Relaxed structures from a DFT study of GaMe3 adsorbed on fluorinated wurtzite ZnO(10-10), with 11.9 F per nm²

They can include metastable forms and reference structures, such as a clean host or a free molecule. Learned potentials proposed many of the starting structures, and made any amorphous part.

A slab (C3F32GaH9O48Zn64), relaxed in r2SCAN+rVV10 with the first 72 atoms held:
157
Lattice="12.9027 0 0 0 10.3924 0 0 0 34" pbc="T T F"
F 0.228 5.084 5
F 6.679 5.086 5.002
F 0.231 10.291 5
F 6.679 10.28 5.001
F 3.348 4.795 5.56
F 9.8 4.792 5.567
F 3.35 9.99 5.565
F 9.803 9.985 5.575
Zn 5.143 0.086 6.165
Zn 11.598 0.092 6.163
Zn 5.142 5.278 6.165
Zn 11.596 5.282 6.166
Zn 1.609 5.006 6.352
Zn 8.059 5.004 6.354
Zn 1.609 10.204 6.354
Zn 8.057 10.197 6.355
O 4.894 1.881 6.752
O 11.345 1.885 6.753
O 4.891 7.072 6.755
O 11.343 7.074 6.755
F 1.657 1.815 6.924
F 8.106 1.809 6.923
F 1.655 7.01 6.924
F 8.105 7.008 6.924
Zn 6.365 2.623 7.646
Zn 12.816 2.628 7.646
O 0.067 4.546 7.565
O 6.515 4.541 7.564
Zn 6.362 7.818 7.645
Zn 12.815 7.821 7.645
O 0.065 9.74 7.562
O 6.511 9.736 7.564
Zn 3.394 2.386 7.68
Zn 9.843 2.387 7.68
Zn 3.392 7.582 7.68
Zn 9.842 7.583 7.68
F 2.96 4.326 7.984
F 9.396 4.321 7.989
F 2.952 9.521 7.987
F 9.393 9.515 7.994
Zn 0.012 5.168 9.414
Zn 6.463 5.165 9.413
Zn 0.011 10.362 9.412
Zn 6.462 10.361 9.413
O 0.015 1.943 9.505
O 6.466 1.941 9.506
O 0.015 7.141 9.506
O 6.466 7.138 9.506
O 3.229 1.921 9.574
O 9.68 1.92 9.573
O 3.228 7.118 9.574
O 9.68 7.115 9.574
Zn 3.212 5.186 9.766
Zn 9.664 5.185 9.766
Zn 3.213 10.382 9.767
Zn 9.664 10.382 9.767
Zn 1.595 2.583 10.441
Zn 4.875 2.57 10.447
Zn 8.046 2.583 10.441
Zn 11.327 2.569 10.447
Zn 1.595 7.781 10.441
Zn 4.876 7.765 10.447
Zn 8.047 7.78 10.441
Zn 11.326 7.766 10.447
O 1.552 4.545 10.519
O 4.884 4.542 10.481
O 8.002 4.544 10.52
O 11.336 4.541 10.481
O 1.551 9.742 10.519
O 4.884 9.737 10.481
O 8.002 9.741 10.52
O 11.336 9.738 10.481
O 1.574 1.984 12.328
O 8.062 1.957 12.292
O 11.365 1.953 12.321
Zn 11.342 5.193 12.335
O 1.556 7.147 12.309
O 4.881 7.124 12.339
O 8.023 7.133 12.297
O 11.348 7.163 12.333
Zn 4.892 10.377 12.349
Zn 11.345 10.374 12.349
Zn 1.551 0.018 12.372
O 4.881 1.964 12.357
Zn 1.575 5.18 12.385
Zn 4.883 5.151 12.351
Zn 7.993 5.175 12.379
Zn 8.004 10.391 12.382
Zn 3.218 7.835 13.024
Zn 9.699 2.602 13.064
Zn 9.668 7.804 13.05
Zn 3.222 2.55 13.168
O 9.673 4.548 13.202
O 9.674 9.746 13.218
O 3.216 9.767 13.206
O 3.237 4.513 13.284
O 6.429 4.488 13.349
O 12.895 4.569 13.332
O 6.442 9.74 13.312
O 0.002 9.76 13.345
Zn 6.498 2.506 13.403
Zn 0.009 2.596 13.402
Zn 0.017 7.788 13.412
Zn 6.476 7.791 13.376
F 2.922 7.078 14.835
F 9.827 1.832 14.891
F 9.621 7.007 14.862
F 2.949 1.692 14.975
O 6.84 1.753 15.12
Zn 9.841 5.032 15.079
Zn 3.347 5.118 15.105
Zn 6.393 5.217 15.143
Zn 3.381 10.114 15.139
Zn 9.809 10.198 15.104
Zn 12.793 0.063 15.2
O 0.049 1.989 15.249
Zn 12.722 5.278 15.174
O 6.671 7.123 15.167
O 12.895 7.192 15.268
Zn 6.296 10.345 15.251
F 1.602 4.582 15.849
F 8.11 4.457 15.864
F 1.623 9.633 15.926
O 4.862 9.375 15.951
F 8.125 9.606 15.952
O 11.283 4.496 16.084
O 11.3 9.752 16.097
O 4.822 5.271 16.249
Zn 8.032 2.442 16.363
Zn 1.508 2.576 16.451
Zn 5.014 7.518 16.511
Zn 1.492 7.637 16.506
Zn 8.012 7.624 16.486
Zn 11.463 2.662 16.574
Zn 11.485 7.932 16.628
F 3.178 2.971 17.313
F 3.17 7.337 17.349
F 9.716 7.45 17.333
F 9.636 2.331 17.361
F 6.542 3.025 17.671
F 0.092 2.521 17.792
Zn 4.655 4.186 17.805
F 6.543 7.491 17.776
F 0.086 7.721 17.845
H 8.905 4.654 18.807
H 7.633 5.889 18.965
C 8.069 4.999 19.421
Ga 6.754 3.588 19.551
H 3.915 5.414 19.576
C 4.605 4.577 19.76
H 5.582 1.415 20.088
H 4.058 3.808 20.304
H 5.324 5.051 20.439
H 8.463 5.27 20.401
H 7.296 1.322 20.523
C 6.411 1.96 20.54
H 6.165 2.173 21.58

A slab (C3F32GaH9O48Zn64), relaxed in r2SCAN+rVV10 with the first 72 atoms held:
157
Lattice="12.9027 0 0 0 10.3924 0 0 0 34" pbc="T T F"
F 0.228 5.084 5
F 6.679 5.086 5.002
F 0.231 10.291 5
F 6.679 10.28 5.001
F 3.348 4.795 5.56
F 9.8 4.792 5.567
F 3.35 9.99 5.565
F 9.803 9.985 5.575
Zn 5.143 0.086 6.165
Zn 11.598 0.092 6.163
Zn 5.142 5.278 6.165
Zn 11.596 5.282 6.166
Zn 1.609 5.006 6.352
Zn 8.059 5.004 6.354
Zn 1.609 10.204 6.354
Zn 8.057 10.197 6.355
O 4.894 1.881 6.752
O 11.345 1.885 6.753
O 4.891 7.072 6.755
O 11.343 7.074 6.755
F 1.657 1.815 6.924
F 8.106 1.809 6.923
F 1.655 7.01 6.924
F 8.105 7.008 6.924
Zn 6.365 2.623 7.646
Zn 12.816 2.628 7.646
O 0.067 4.546 7.565
O 6.515 4.541 7.564
Zn 6.362 7.818 7.645
Zn 12.815 7.821 7.645
O 0.065 9.74 7.562
O 6.511 9.736 7.564
Zn 3.394 2.386 7.68
Zn 9.843 2.387 7.68
Zn 3.392 7.582 7.68
Zn 9.842 7.583 7.68
F 2.96 4.326 7.984
F 9.396 4.321 7.989
F 2.952 9.521 7.987
F 9.393 9.515 7.994
Zn 0.012 5.168 9.414
Zn 6.463 5.165 9.413
Zn 0.011 10.362 9.412
Zn 6.462 10.361 9.413
O 0.015 1.943 9.505
O 6.466 1.941 9.506
O 0.015 7.141 9.506
O 6.466 7.138 9.506
O 3.229 1.921 9.574
O 9.68 1.92 9.573
O 3.228 7.118 9.574
O 9.68 7.115 9.574
Zn 3.212 5.186 9.766
Zn 9.664 5.185 9.766
Zn 3.213 10.382 9.767
Zn 9.664 10.382 9.767
Zn 1.595 2.583 10.441
Zn 4.875 2.57 10.447
Zn 8.046 2.583 10.441
Zn 11.327 2.569 10.447
Zn 1.595 7.781 10.441
Zn 4.876 7.765 10.447
Zn 8.047 7.78 10.441
Zn 11.326 7.766 10.447
O 1.552 4.545 10.519
O 4.884 4.542 10.481
O 8.002 4.544 10.52
O 11.336 4.541 10.481
O 1.551 9.742 10.519
O 4.884 9.737 10.481
O 8.002 9.741 10.52
O 11.336 9.738 10.481
Zn 11.347 0.003 12.332
O 1.563 1.946 12.307
O 4.885 1.933 12.342
O 8.034 1.932 12.296
O 11.351 1.967 12.329
O 11.348 7.136 12.301
O 1.583 7.177 12.339
O 8.053 7.16 12.293
Zn 1.544 5.207 12.372
Zn 4.889 5.185 12.35
Zn 7.991 5.202 12.377
Zn 11.319 5.165 12.352
O 4.889 7.165 12.367
Zn 1.59 10.375 12.386
Zn 4.897 10.35 12.353
Zn 7.991 10.365 12.389
Zn 3.223 2.638 13.03
Zn 9.67 2.611 13.059
Zn 9.689 7.807 13.058
O 3.21 4.577 13.217
O 9.651 4.552 13.224
Zn 3.233 7.762 13.161
O 9.686 9.75 13.196
O 6.435 4.55 13.315
O 12.894 4.529 13.315
O 3.25 9.72 13.296
O 0.002 9.762 13.327
Zn 0.02 2.557 13.416
Zn 6.49 2.602 13.373
Zn 6.507 7.705 13.44
Zn 12.885 7.793 13.35
O 6.426 9.686 13.371
F 2.876 1.888 14.834
F 9.761 1.834 14.873
F 9.943 7.022 14.855
F 2.991 6.929 15.029
Zn 3.373 4.886 15.147
Zn 9.701 5.028 15.119
O 6.913 6.923 15.128
Zn 9.886 10.245 15.072
Zn 3.358 10.34 15.119
Zn 6.391 0.042 15.171
Zn 12.772 0.053 15.185
O 6.717 1.942 15.151
Zn 12.701 5.173 15.157
O 12.841 7.114 15.183
O 12.893 1.972 15.288
Zn 6.306 5.148 15.263
F 1.647 9.598 15.78
F 8.149 9.711 15.799
F 1.588 4.505 15.912
O 4.865 4.178 15.954
F 8.087 4.372 16.015
O 11.212 4.531 16.073
O 11.322 9.657 16.073
Zn 1.423 7.588 16.241
O 4.808 0.201 16.264
Zn 11.281 7.781 16.424
Zn 4.983 2.329 16.51
Zn 7.976 2.387 16.545
Zn 7.81 7.78 16.541
Zn 1.426 2.499 16.552
Zn 11.397 2.71 16.592
F 9.531 7.487 17.307
F 9.676 2.172 17.361
F 3.11 2.255 17.352
F 6.461 8.641 17.583
F 6.49 2.141 17.79
F 12.897 2.7 17.837
F 12.757 7.544 17.817
F 2.452 7.801 17.8
Zn 4.949 9.854 18.039
H 12.883 10.354 18.169
H 1.737 0.241 18.335
C 0.848 10.226 18.821
Ga 1.107 8.338 19.162
H 0.672 0.41 19.729
C 4.322 9.851 19.852
H 3.552 0.211 20.021
H 1.378 6.013 20.06
H 3.932 8.861 20.099
C 1.239 6.987 20.529
H 5.163 10.056 20.516
H 0.328 6.96 21.126
H 2.081 7.183 21.192

A slab (C3F32GaH9O48Zn64), relaxed in r2SCAN+rVV10 with the first 72 atoms held:
157
Lattice="12.9027 0 0 0 10.3924 0 0 0 34" pbc="T T F"
F 0.228 5.084 5
F 6.679 5.086 5.002
F 0.231 10.291 5
F 6.679 10.28 5.001
F 3.348 4.795 5.56
F 9.8 4.792 5.567
F 3.35 9.99 5.565
F 9.803 9.985 5.575
Zn 5.143 0.086 6.165
Zn 11.598 0.092 6.163
Zn 5.142 5.278 6.165
Zn 11.596 5.282 6.166
Zn 1.609 5.006 6.352
Zn 8.059 5.004 6.354
Zn 1.609 10.204 6.354
Zn 8.057 10.197 6.355
O 4.894 1.881 6.752
O 11.345 1.885 6.753
O 4.891 7.072 6.755
O 11.343 7.074 6.755
F 1.657 1.815 6.924
F 8.106 1.809 6.923
F 1.655 7.01 6.924
F 8.105 7.008 6.924
Zn 6.365 2.623 7.646
Zn 12.816 2.628 7.646
O 0.067 4.546 7.565
O 6.515 4.541 7.564
Zn 6.362 7.818 7.645
Zn 12.815 7.821 7.645
O 0.065 9.74 7.562
O 6.511 9.736 7.564
Zn 3.394 2.386 7.68
Zn 9.843 2.387 7.68
Zn 3.392 7.582 7.68
Zn 9.842 7.583 7.68
F 2.96 4.326 7.984
F 9.396 4.321 7.989
F 2.952 9.521 7.987
F 9.393 9.515 7.994
Zn 0.012 5.168 9.414
Zn 6.463 5.165 9.413
Zn 0.011 10.362 9.412
Zn 6.462 10.361 9.413
O 0.015 1.943 9.505
O 6.466 1.941 9.506
O 0.015 7.141 9.506
O 6.466 7.138 9.506
O 3.229 1.921 9.574
O 9.68 1.92 9.573
O 3.228 7.118 9.574
O 9.68 7.115 9.574
Zn 3.212 5.186 9.766
Zn 9.664 5.185 9.766
Zn 3.213 10.382 9.767
Zn 9.664 10.382 9.767
Zn 1.595 2.583 10.441
Zn 4.875 2.57 10.447
Zn 8.046 2.583 10.441
Zn 11.327 2.569 10.447
Zn 1.595 7.781 10.441
Zn 4.876 7.765 10.447
Zn 8.047 7.78 10.441
Zn 11.326 7.766 10.447
O 1.552 4.545 10.519
O 4.884 4.542 10.481
O 8.002 4.544 10.52
O 11.336 4.541 10.481
O 1.551 9.742 10.519
O 4.884 9.737 10.481
O 8.002 9.741 10.52
O 11.336 9.738 10.481
O 1.611 1.957 12.292
O 4.914 1.953 12.321
O 8.026 1.984 12.328
Zn 4.892 5.193 12.335
O 1.572 7.134 12.297
O 8.008 7.146 12.31
O 11.333 7.124 12.339
O 4.897 7.163 12.333
Zn 4.895 10.374 12.349
Zn 11.344 10.377 12.349
Zn 8.002 0.018 12.373
O 11.333 1.964 12.357
Zn 1.543 5.176 12.378
Zn 8.026 5.18 12.385
Zn 11.335 5.151 12.351
Zn 1.553 10.391 12.382
Zn 3.217 7.804 13.05
Zn 9.67 7.835 13.024
Zn 3.249 2.602 13.064
Zn 9.673 2.55 13.168
O 3.222 4.548 13.203
O 3.223 9.746 13.218
O 9.668 9.767 13.206
O 9.689 4.513 13.284
O 12.881 4.488 13.348
O 6.444 4.569 13.332
O 12.894 9.74 13.311
O 6.453 9.761 13.346
Zn 0.047 2.506 13.403
Zn 6.46 2.596 13.402
Zn 0.025 7.792 13.376
Zn 6.469 7.788 13.412
F 9.374 7.078 14.835
F 3.375 1.832 14.891
F 3.171 7.007 14.862
F 9.401 1.692 14.975
O 0.388 1.753 15.12
Zn 3.391 5.032 15.079
Zn 9.8 5.118 15.105
Zn 12.846 5.217 15.142
Zn 9.833 10.114 15.139
Zn 3.359 10.198 15.103
Zn 6.342 0.064 15.2
O 6.502 1.99 15.249
Zn 6.271 5.278 15.175
O 0.221 7.123 15.166
O 6.444 7.192 15.269
Zn 12.748 10.345 15.25
F 8.055 4.582 15.85
F 1.66 4.456 15.862
F 8.075 9.633 15.926
O 11.314 9.374 15.95
F 1.675 9.607 15.951
O 4.833 4.497 16.085
O 4.849 9.753 16.097
O 11.275 5.271 16.249
Zn 1.583 2.441 16.362
Zn 7.962 2.577 16.451
Zn 11.467 7.518 16.511
Zn 1.562 7.624 16.486
Zn 7.945 7.637 16.506
Zn 5.014 2.663 16.575
Zn 5.034 7.932 16.629
F 9.633 2.971 17.313
F 9.623 7.338 17.349
F 3.265 7.451 17.333
F 3.187 2.33 17.36
F 0.094 3.023 17.672
F 6.546 2.522 17.792
Zn 11.112 4.184 17.804
F 0.093 7.492 17.776
F 6.539 7.721 17.845
H 2.463 4.652 18.792
H 1.199 5.892 18.959
C 1.633 5 19.411
Ga 0.313 3.595 19.549
H 10.382 5.426 19.568
C 11.069 4.588 19.757
H 12.037 1.43 20.105
H 10.52 3.825 20.307
H 11.79 5.064 20.432
H 2.034 5.268 20.389
H 0.849 1.333 20.535
C 12.87 1.974 20.549
H 12.627 2.196 21.589

A slab (C3F32GaH9O48Zn64), relaxed in r2SCAN+rVV10 with the first 72 atoms held:
157
Lattice="12.9027 0 0 0 10.3924 0 0 0 34" pbc="T T F"
F 0.228 5.084 5
F 6.679 5.086 5.002
F 0.231 10.291 5
F 6.679 10.28 5.001
F 3.348 4.795 5.56
F 9.8 4.792 5.567
F 3.35 9.99 5.565
F 9.803 9.985 5.575
Zn 5.143 0.086 6.165
Zn 11.598 0.092 6.163
Zn 5.142 5.278 6.165
Zn 11.596 5.282 6.166
Zn 1.609 5.006 6.352
Zn 8.059 5.004 6.354
Zn 1.609 10.204 6.354
Zn 8.057 10.197 6.355
O 4.894 1.881 6.752
O 11.345 1.885 6.753
O 4.891 7.072 6.755
O 11.343 7.074 6.755
F 1.657 1.815 6.924
F 8.106 1.809 6.923
F 1.655 7.01 6.924
F 8.105 7.008 6.924
Zn 6.365 2.623 7.646
Zn 12.816 2.628 7.646
O 0.067 4.546 7.565
O 6.515 4.541 7.564
Zn 6.362 7.818 7.645
Zn 12.815 7.821 7.645
O 0.065 9.74 7.562
O 6.511 9.736 7.564
Zn 3.394 2.386 7.68
Zn 9.843 2.387 7.68
Zn 3.392 7.582 7.68
Zn 9.842 7.583 7.68
F 2.96 4.326 7.984
F 9.396 4.321 7.989
F 2.952 9.521 7.987
F 9.393 9.515 7.994
Zn 0.012 5.168 9.414
Zn 6.463 5.165 9.413
Zn 0.011 10.362 9.412
Zn 6.462 10.361 9.413
O 0.015 1.943 9.505
O 6.466 1.941 9.506
O 0.015 7.141 9.506
O 6.466 7.138 9.506
O 3.229 1.921 9.574
O 9.68 1.92 9.573
O 3.228 7.118 9.574
O 9.68 7.115 9.574
Zn 3.212 5.186 9.766
Zn 9.664 5.185 9.766
Zn 3.213 10.382 9.767
Zn 9.664 10.382 9.767
Zn 1.595 2.583 10.441
Zn 4.875 2.57 10.447
Zn 8.046 2.583 10.441
Zn 11.327 2.569 10.447
Zn 1.595 7.781 10.441
Zn 4.876 7.765 10.447
Zn 8.047 7.78 10.441
Zn 11.326 7.766 10.447
O 1.552 4.545 10.519
O 4.884 4.542 10.481
O 8.002 4.544 10.52
O 11.336 4.541 10.481
O 1.551 9.742 10.519
O 4.884 9.737 10.481
O 8.002 9.741 10.52
O 11.336 9.738 10.481
O 1.611 1.957 12.292
O 4.915 1.953 12.321
O 8.026 1.983 12.329
Zn 4.891 5.193 12.336
Zn 11.336 5.151 12.35
O 1.573 7.133 12.297
O 8.007 7.147 12.309
O 11.333 7.125 12.34
O 4.897 7.162 12.333
Zn 4.894 10.373 12.349
Zn 11.344 10.378 12.349
Zn 8.001 0.017 12.373
O 11.333 1.965 12.358
Zn 1.544 5.175 12.379
Zn 8.024 5.181 12.383
Zn 1.554 10.391 12.382
Zn 9.669 7.838 13.021
Zn 3.249 2.602 13.064
Zn 3.217 7.804 13.052
Zn 9.673 2.549 13.169
O 3.222 4.548 13.204
O 3.223 9.746 13.219
O 9.668 9.77 13.208
O 9.687 4.513 13.276
O 12.882 4.487 13.348
O 6.444 4.569 13.333
O 12.894 9.741 13.312
O 6.453 9.759 13.346
Zn 0.048 2.505 13.405
Zn 6.46 2.596 13.403
Zn 0.026 7.792 13.375
Zn 6.468 7.787 13.413
F 9.363 7.086 14.832
F 3.378 1.832 14.891
F 3.178 7.007 14.864
F 9.406 1.695 14.982
O 0.391 1.751 15.122
Zn 3.393 5.031 15.081
Zn 9.793 5.129 15.092
Zn 12.844 5.219 15.141
Zn 9.836 10.11 15.142
Zn 3.356 10.199 15.105
Zn 6.34 0.062 15.2
O 6.504 1.987 15.249
Zn 6.275 5.276 15.177
O 0.226 7.124 15.165
O 6.444 7.191 15.27
Zn 12.751 10.342 15.252
F 1.659 4.46 15.863
F 8.059 4.572 15.85
F 8.076 9.637 15.928
O 11.317 9.37 15.952
F 1.675 9.604 15.957
O 4.835 4.494 16.084
O 4.847 9.75 16.096
O 11.265 5.28 16.235
Zn 1.579 2.447 16.366
Zn 7.968 2.571 16.451
Zn 11.466 7.51 16.511
Zn 1.562 7.619 16.488
Zn 7.941 7.642 16.509
Zn 5.016 2.661 16.574
Zn 5.03 7.929 16.628
F 9.637 2.96 17.336
F 9.62 7.343 17.346
F 3.264 7.446 17.337
F 3.185 2.332 17.358
F 0.074 3.046 17.657
F 6.551 2.521 17.791
Zn 11.106 4.178 17.79
F 0.095 7.462 17.779
F 6.534 7.723 17.846
H 2.497 4.517 18.979
H 1.28 5.814 19
C 1.633 4.92 19.514
Ga 0.244 3.576 19.562
H 11.625 5.91 19.623
C 11.216 4.901 19.657
H 10.119 4.985 19.681
H 11.8 1.49 20.061
H 0.624 1.193 20.309
C 12.722 1.913 20.462
H 1.958 5.2 20.516
H 11.412 4.472 20.647
H 12.599 2.059 21.536

A slab (C3F32GaH9O48Zn64), relaxed in r2SCAN+rVV10 with the first 72 atoms held:
157
Lattice="12.9027 0 0 0 10.3924 0 0 0 34" pbc="T T F"
F 0.228 5.084 5
F 6.679 5.086 5.002
F 0.231 10.291 5
F 6.679 10.28 5.001
F 3.348 4.795 5.56
F 9.8 4.792 5.567
F 3.35 9.99 5.565
F 9.803 9.985 5.575
Zn 5.143 0.086 6.165
Zn 11.598 0.092 6.163
Zn 5.142 5.278 6.165
Zn 11.596 5.282 6.166
Zn 1.609 5.006 6.352
Zn 8.059 5.004 6.354
Zn 1.609 10.204 6.354
Zn 8.057 10.197 6.355
O 4.894 1.881 6.752
O 11.345 1.885 6.753
O 4.891 7.072 6.755
O 11.343 7.074 6.755
F 1.657 1.815 6.924
F 8.106 1.809 6.923
F 1.655 7.01 6.924
F 8.105 7.008 6.924
Zn 6.365 2.623 7.646
Zn 12.816 2.628 7.646
O 0.067 4.546 7.565
O 6.515 4.541 7.564
Zn 6.362 7.818 7.645
Zn 12.815 7.821 7.645
O 0.065 9.74 7.562
O 6.511 9.736 7.564
Zn 3.394 2.386 7.68
Zn 9.843 2.387 7.68
Zn 3.392 7.582 7.68
Zn 9.842 7.583 7.68
F 2.96 4.326 7.984
F 9.396 4.321 7.989
F 2.952 9.521 7.987
F 9.393 9.515 7.994
Zn 0.012 5.168 9.414
Zn 6.463 5.165 9.413
Zn 0.011 10.362 9.412
Zn 6.462 10.361 9.413
O 0.015 1.943 9.505
O 6.466 1.941 9.506
O 0.015 7.141 9.506
O 6.466 7.138 9.506
O 3.229 1.921 9.574
O 9.68 1.92 9.573
O 3.228 7.118 9.574
O 9.68 7.115 9.574
Zn 3.212 5.186 9.766
Zn 9.664 5.185 9.766
Zn 3.213 10.382 9.767
Zn 9.664 10.382 9.767
Zn 1.595 2.583 10.441
Zn 4.875 2.57 10.447
Zn 8.046 2.583 10.441
Zn 11.327 2.569 10.447
Zn 1.595 7.781 10.441
Zn 4.876 7.765 10.447
Zn 8.047 7.78 10.441
Zn 11.326 7.766 10.447
O 1.552 4.545 10.519
O 4.884 4.542 10.481
O 8.002 4.544 10.52
O 11.336 4.541 10.481
O 1.551 9.742 10.519
O 4.884 9.737 10.481
O 8.002 9.741 10.52
O 11.336 9.738 10.481
O 1.551 1.973 12.312
O 7.992 1.954 12.319
O 11.345 1.962 12.348
Zn 4.915 5.172 12.347
Zn 11.345 5.172 12.35
O 4.894 7.148 12.345
O 11.348 7.149 12.344
O 1.551 7.17 12.31
O 8.001 7.151 12.316
Zn 4.898 10.387 12.339
Zn 11.369 10.381 12.339
Zn 1.566 0.011 12.373
O 4.9 1.967 12.353
Zn 1.558 5.207 12.363
Zn 8.027 5.183 12.382
Zn 8.02 10.382 12.376
Zn 3.219 2.614 13.047
Zn 3.22 7.819 13.032
Zn 9.669 7.797 13.049
Zn 9.659 2.571 13.077
O 9.688 4.513 13.21
O 3.226 4.555 13.186
O 9.703 9.735 13.178
O 3.231 9.754 13.207
O 6.463 4.531 13.333
O 0.009 4.56 13.331
O 6.446 9.741 13.316
O 0.013 9.766 13.348
Zn 0.016 2.59 13.427
Zn 0.015 7.797 13.416
Zn 6.465 7.772 13.427
Zn 6.478 2.562 13.47
F 2.975 1.765 14.836
F 9.434 6.894 14.817
F 2.976 7.01 14.835
F 9.396 1.73 14.864
Zn 9.843 4.913 15.116
Zn 3.365 5.051 15.06
Zn 3.398 10.209 15.103
Zn 9.868 10.205 15.073
Zn 6.362 0.051 15.164
Zn 12.808 0.06 15.208
Zn 6.383 5.167 15.199
Zn 12.827 5.279 15.168
O 0.074 1.978 15.28
O 6.489 1.963 15.345
O 6.503 7.104 15.277
O 0.088 7.192 15.269
F 8.114 9.466 15.617
F 1.661 4.445 15.869
F 8.116 4.389 15.869
F 1.67 9.658 15.906
O 4.888 9.657 16.027
O 4.824 4.58 16.053
O 11.363 4.566 16.082
O 11.323 9.696 16.071
Zn 8.102 7.568 16.357
Zn 1.628 2.448 16.465
Zn 1.616 7.66 16.487
Zn 5.095 2.792 16.643
Zn 5.11 7.848 16.569
Zn 11.592 7.898 16.646
Zn 8.011 2.325 16.706
Zn 11.639 2.777 16.674
F 3.352 2.21 17.274
F 9.854 2.386 17.291
F 3.353 7.407 17.276
F 9.787 7.441 17.258
H 6.998 0.451 17.5
H 8.746 0.001 17.835
F 0.271 2.574 17.836
F 6.589 3.023 17.84
F 0.222 7.747 17.827
F 6.729 7.84 17.792
C 7.789 0.318 18.247
H 4.569 9.93 18.78
H 7.892 1.199 18.884
Ga 6.964 9.25 19.398
C 5.042 9.506 19.67
H 9.066 7.884 19.862
H 4.541 8.567 19.914
C 8.224 8.216 20.472
H 4.858 10.199 20.495
H 7.744 7.34 20.911
H 8.623 8.825 21.286

A slab (C3F32GaH9O48Zn64), relaxed in r2SCAN+rVV10 with the first 72 atoms held:
157
Lattice="12.9027 0 0 0 10.3924 0 0 0 34" pbc="T T F"
F 0.228 5.084 5
F 6.679 5.086 5.002
F 0.231 10.291 5
F 6.679 10.28 5.001
F 3.348 4.795 5.56
F 9.8 4.792 5.567
F 3.35 9.99 5.565
F 9.803 9.985 5.575
Zn 5.143 0.086 6.165
Zn 11.598 0.092 6.163
Zn 5.142 5.278 6.165
Zn 11.596 5.282 6.166
Zn 1.609 5.006 6.352
Zn 8.059 5.004 6.354
Zn 1.609 10.204 6.354
Zn 8.057 10.197 6.355
O 4.894 1.881 6.752
O 11.345 1.885 6.753
O 4.891 7.072 6.755
O 11.343 7.074 6.755
F 1.657 1.815 6.924
F 8.106 1.809 6.923
F 1.655 7.01 6.924
F 8.105 7.008 6.924
Zn 6.365 2.623 7.646
Zn 12.816 2.628 7.646
O 0.067 4.546 7.565
O 6.515 4.541 7.564
Zn 6.362 7.818 7.645
Zn 12.815 7.821 7.645
O 0.065 9.74 7.562
O 6.511 9.736 7.564
Zn 3.394 2.386 7.68
Zn 9.843 2.387 7.68
Zn 3.392 7.582 7.68
Zn 9.842 7.583 7.68
F 2.96 4.326 7.984
F 9.396 4.321 7.989
F 2.952 9.521 7.987
F 9.393 9.515 7.994
Zn 0.012 5.168 9.414
Zn 6.463 5.165 9.413
Zn 0.011 10.362 9.412
Zn 6.462 10.361 9.413
O 0.015 1.943 9.505
O 6.466 1.941 9.506
O 0.015 7.141 9.506
O 6.466 7.138 9.506
O 3.229 1.921 9.574
O 9.68 1.92 9.573
O 3.228 7.118 9.574
O 9.68 7.115 9.574
Zn 3.212 5.186 9.766
Zn 9.664 5.185 9.766
Zn 3.213 10.382 9.767
Zn 9.664 10.382 9.767
Zn 1.595 2.583 10.441
Zn 4.875 2.57 10.447
Zn 8.046 2.583 10.441
Zn 11.327 2.569 10.447
Zn 1.595 7.781 10.441
Zn 4.876 7.765 10.447
Zn 8.047 7.78 10.441
Zn 11.326 7.766 10.447
O 1.552 4.545 10.519
O 4.884 4.542 10.481
O 8.002 4.544 10.52
O 11.336 4.541 10.481
O 1.551 9.742 10.519
O 4.884 9.737 10.481
O 8.002 9.741 10.52
O 11.336 9.738 10.481
O 11.348 1.939 12.301
O 1.583 1.981 12.339
O 8.053 1.964 12.293
Zn 11.347 5.199 12.331
O 1.563 7.143 12.307
O 4.885 7.129 12.342
O 8.034 7.128 12.296
O 11.351 7.163 12.329
Zn 1.543 0.01 12.371
Zn 7.991 0.006 12.378
O 4.888 1.969 12.367
Zn 1.59 5.179 12.386
Zn 4.896 5.154 12.353
Zn 7.991 5.168 12.389
Zn 4.889 10.381 12.35
Zn 11.318 10.361 12.352
Zn 3.222 7.835 13.03
Zn 9.688 2.611 13.058
Zn 9.669 7.806 13.059
Zn 3.232 2.566 13.162
O 9.685 4.554 13.195
O 9.65 9.748 13.224
O 3.209 9.774 13.217
Zn 12.884 2.597 13.35
O 3.25 4.523 13.296
O 0.002 4.566 13.327
O 6.434 9.746 13.315
O 12.893 9.725 13.315
Zn 6.506 2.509 13.44
O 6.426 4.49 13.371
Zn 0.019 7.753 13.416
Zn 6.489 7.798 13.373
F 2.875 7.085 14.833
F 9.942 1.825 14.855
F 9.762 7.03 14.873
F 2.99 1.733 15.03
O 6.911 1.726 15.128
Zn 9.886 5.048 15.072
Zn 3.357 5.145 15.119
Zn 3.372 10.083 15.146
Zn 9.7 10.224 15.119
O 12.84 1.918 15.182
Zn 6.391 5.237 15.172
Zn 12.771 5.249 15.185
O 6.716 7.138 15.151
Zn 12.7 10.369 15.157
O 12.892 7.168 15.288
Zn 6.304 10.344 15.263
F 1.646 4.402 15.781
F 8.149 4.514 15.797
F 1.587 9.701 15.913
O 4.863 9.374 15.954
F 8.086 9.569 16.015
O 11.321 4.461 16.073
O 11.211 9.727 16.073
Zn 1.42 2.392 16.242
O 4.806 5.397 16.264
Zn 11.278 2.584 16.423
Zn 7.807 2.583 16.541
Zn 4.981 7.525 16.51
Zn 7.974 7.584 16.546
Zn 1.425 7.696 16.552
Zn 11.395 7.905 16.592
F 9.528 2.289 17.307
F 3.108 7.449 17.353
F 9.675 7.369 17.362
F 6.46 3.447 17.581
F 12.749 2.342 17.818
F 2.443 2.603 17.804
F 6.488 7.34 17.79
F 12.896 7.894 17.838
Zn 4.94 4.653 18.036
H 12.865 5.15 18.179
H 1.719 5.433 18.34
C 0.832 5.023 18.828
Ga 1.095 3.135 19.165
H 0.658 5.598 19.737
C 4.31 4.621 19.848
H 3.523 5.352 20.024
H 1.419 0.816 20.064
H 3.943 3.619 20.082
C 1.223 1.781 20.53
H 5.145 4.838 20.516
H 0.288 1.716 21.087
H 2.027 2.005 21.231
